Relaxed structures from a DFT study of C at the asymmetric 52.2° grain boundary (3 -4 0)/(2 -11 10) (Σ75) in fcc Ir

They can include metastable forms and reference structures, such as a clean host or a free molecule. Learned potentials proposed many of the starting structures, and made any amorphous part.

A form of the boundary (C12Ir239), relaxed in r2SCAN:
251
Lattice="9.8028 0 -0.0001 2.2622 11.3109 -0.0067 5.4998 1.3564 32.0548" pbc="T T T"
Ir 8.482 0.266 0.179
Ir 9.24 4.033 0.199
Ir 9.987 7.805 0.179
Ir 5.834 0.798 0.596
Ir 6.598 4.564 0.572
Ir 7.351 8.331 0.561
Ir 4.7 8.863 0.946
Ir 3.205 1.319 0.994
Ir 3.952 5.089 0.961
Ir 10.37 1.849 1.336
Ir 11.125 5.627 1.332
Ir 11.872 9.381 1.351
Ir 7.731 2.382 1.715
Ir 8.48 6.147 1.727
Ir 9.23 9.919 1.666
Ir 5.088 2.904 2.142
Ir 5.819 6.674 2.092
Ir 6.573 10.456 2.107
Ir 2.448 3.423 2.525
Ir 3.211 7.209 2.509
Ir 3.945 10.977 2.511
Ir 8.84 0.191 2.851
Ir 9.64 3.973 2.883
Ir 10.375 7.703 2.89
Ir 7.716 8.254 3.206
Ir 6.217 0.715 3.32
Ir 6.969 4.485 3.258
Ir 4.3 4.998 3.64
Ir 5.091 8.822 3.62
Ir 3.572 1.232 3.692
Ir 12.25 9.305 4.019
Ir 10.773 1.768 4.086
Ir 11.524 5.531 4.058
Ir 9.598 9.844 4.304
Ir 8.131 2.304 4.352
Ir 8.853 6.035 4.414
Ir 7.002 10.357 4.739
Ir 5.464 2.819 4.774
Ir 6.258 6.583 4.789
Ir 2.824 3.283 5.338
Ir 3.618 7.185 5.259
Ir 4.376 10.959 5.354
Ir 11.504 11.386 5.49
Ir 9.979 3.92 5.572
Ir 10.763 7.597 5.627
Ir 8.128 8.178 5.849
Ir 7.352 4.343 5.902
Ir 6.932 1.205 6.347
Ir 4.717 4.898 6.346
Ir 5.621 8.761 6.34
C 5.249 6.825 6.596
Ir 10.809 1.776 6.749
C 12.332 7.68 6.881
Ir 9.894 9.854 6.863
C 5.376 10.969 7.074
Ir 4.676 2.4 7.249
Ir 9.057 5.9 7.179
Ir 12.708 9.54 7.22
C 9.511 7.939 7.323
Ir 7.341 10.948 7.325
Ir 8.555 3.021 7.783
C 3.451 5.162 7.817
Ir 8.856 0.439 8.065
Ir 2.358 3.589 8.174
Ir 11.778 6.399 8.24
C 7.408 5.848 8.296
Ir 2.774 1.026 8.489
Ir 6.253 4.235 8.53
Ir 5.824 7.027 8.536
Ir 5.287 9.647 8.701
Ir 6.52 1.516 8.931
Ir 9.543 7.528 9.279
Ir 9.136 10.175 9.261
Ir 9.936 4.728 9.399
Ir 10.347 2.069 9.497
Ir 3.439 8.089 9.747
Ir 12.888 10.69 9.679
Ir 3.947 5.368 9.758
Ir 4.306 2.644 9.965
Ir 6.917 11.259 10.166
Ir 7.654 5.891 10.304
Ir 7.257 8.617 10.279
Ir 8.03 3.177 10.465
Ir 8.409 0.507 10.694
Ir 11.014 9.136 10.807
Ir 11.42 6.453 10.911
Ir 11.841 3.773 10.997
Ir 2.395 1.058 11.174
Ir 5.006 9.685 11.324
Ir 5.369 6.994 11.376
Ir 5.755 4.334 11.496
Ir 6.127 1.64 11.648
Ir 9.134 7.545 11.931
Ir 8.785 10.239 11.859
Ir 9.506 4.866 12.037
Ir 9.905 2.184 12.169
Ir 12.559 10.801 12.337
Ir 12.928 8.103 12.445
Ir 3.497 5.426 12.568
Ir 3.878 2.737 12.677
Ir 6.519 11.351 12.849
Ir 6.894 8.652 12.971
Ir 7.254 5.979 13.084
Ir 7.645 3.289 13.184
Ir 8.018 0.602 13.356
Ir 10.661 9.212 13.49
Ir 11.038 6.522 13.597
Ir 11.421 3.843 13.698
Ir 11.794 1.158 13.849
Ir 4.626 9.768 14.01
Ir 5.013 7.075 14.106
Ir 5.392 4.388 14.206
Ir 5.769 1.705 14.359
Ir 8.403 10.321 14.526
Ir 8.778 7.629 14.637
Ir 9.155 4.946 14.728
Ir 9.536 2.259 14.862
Ir 12.181 10.875 15.014
Ir 12.551 8.181 15.14
Ir 12.928 5.498 15.264
Ir 3.504 2.812 15.371
Ir 6.144 11.427 15.518
Ir 6.52 8.735 15.647
Ir 6.9 6.05 15.773
Ir 7.272 3.36 15.896
Ir 9.913 11.98 16.021
Ir 10.293 9.289 16.16
Ir 10.665 6.599 16.282
Ir 11.044 3.913 16.408
Ir 11.42 1.221 16.537
Ir 14.061 9.836 16.685
Ir 4.636 7.15 16.792
Ir 5.014 4.467 16.916
Ir 5.383 1.774 17.042
Ir 8.028 10.39 17.193
Ir 8.409 7.703 17.327
Ir 8.787 5.02 17.419
Ir 9.162 2.327 17.53
Ir 11.795 10.943 17.696
Ir 12.172 8.261 17.85
Ir 12.551 5.574 17.95
Ir 12.938 2.88 18.046
Ir 5.771 11.49 18.207
Ir 6.143 8.806 18.358
Ir 6.527 6.126 18.459
Ir 6.903 3.436 18.566
Ir 9.546 12.046 18.7
Ir 9.919 9.359 18.872
Ir 10.31 6.669 18.971
Ir 10.671 3.997 19.084
Ir 11.045 1.297 19.206
Ir 13.686 9.911 19.379
Ir 14.068 7.222 19.487
Ir 4.636 4.546 19.61
Ir 5.005 1.848 19.719
Ir 7.659 10.465 19.887
Ir 8.058 7.783 20.018
Ir 8.43 5.103 20.125
Ir 8.779 2.41 20.197
Ir 11.437 11.008 20.408
Ir 11.809 8.314 20.56
Ir 12.558 2.963 20.732
Ir 12.195 5.655 20.679
Ir 15.169 11.59 20.881
Ir 6.145 6.196 21.145
Ir 5.723 8.875 21.058
Ir 6.55 3.512 21.248
Ir 9.156 12.142 21.361
Ir 9.534 9.472 21.59
Ir 10.308 4.031 21.776
Ir 9.91 6.758 21.752
Ir 10.648 1.39 21.889
Ir 13.258 10.004 22.09
Ir 14.125 4.559 22.308
Ir 13.617 7.28 22.297
Ir 4.676 1.958 22.377
Ir 7.218 10.579 22.559
Ir 7.628 7.92 22.656
Ir 8.428 2.474 22.794
Ir 8.021 5.12 22.776
Ir 11.045 11.133 23.124
Ir 12.277 3.002 23.354
Ir 11.74 5.622 23.519
Ir 11.311 8.413 23.526
Ir 14.791 11.622 23.567
Ir 5.786 6.249 23.815
C 10.156 6.8 23.759
Ir 15.207 9.059 23.882
Ir 8.708 12.21 23.991
C 14.114 7.487 24.238
Ir 9.009 9.627 24.273
Ir 10.223 1.7 24.73
C 8.053 4.709 24.732
Ir 4.856 3.108 24.836
Ir 12.888 10.248 24.806
Ir 8.507 6.748 24.876
C 12.188 1.68 24.982
Ir 7.671 2.794 25.192
C 5.233 4.969 25.175
Ir 6.755 10.872 25.307
C 12.315 5.824 25.46
Ir 11.943 3.887 25.715
Ir 12.848 7.75 25.709
Ir 10.633 11.444 25.709
Ir 9.436 4.471 26.207
Ir 10.212 8.305 26.154
Ir 6.801 5.052 26.429
Ir 7.586 8.728 26.484
Ir 6.061 1.262 26.565
Ir 13.188 1.689 26.702
Ir 14.741 9.365 26.717
Ir 13.946 5.463 26.797
Ir 10.563 2.292 27.317
Ir 11.306 6.065 27.266
Ir 12.101 9.829 27.282
Ir 8.712 6.613 27.641
Ir 9.433 10.345 27.704
Ir 7.966 2.804 27.751
Ir 5.315 3.343 28.037
Ir 6.041 7.118 27.997
Ir 6.791 10.88 27.97
Ir 12.473 3.826 28.435
Ir 13.265 7.651 28.416
Ir 13.992 11.416 28.364
Ir 11.347 11.934 28.735
Ir 9.849 4.394 28.85
Ir 10.596 8.163 28.798
Ir 7.189 4.945 29.165
Ir 7.924 8.676 29.172
Ir 8.724 12.457 29.205
Ir 13.619 1.671 29.544
Ir 14.354 5.44 29.547
Ir 15.117 9.226 29.53
Ir 10.991 2.193 29.949
Ir 12.477 9.745 29.914
Ir 11.746 5.975 29.963
Ir 9.084 6.501 30.329
Ir 9.833 10.266 30.341
Ir 8.334 2.73 30.39
Ir 5.692 3.267 30.705
Ir 6.44 7.021 30.723
Ir 7.194 10.799 30.72
Ir 12.864 3.786 31.109
Ir 13.613 7.56 31.095
Ir 14.359 11.33 31.062
Ir 10.213 4.318 31.495
Ir 10.966 8.084 31.484
Ir 11.73 11.85 31.46
Ir 7.578 4.844 31.876
Ir 8.324 8.616 31.857
Ir 9.082 12.383 31.877
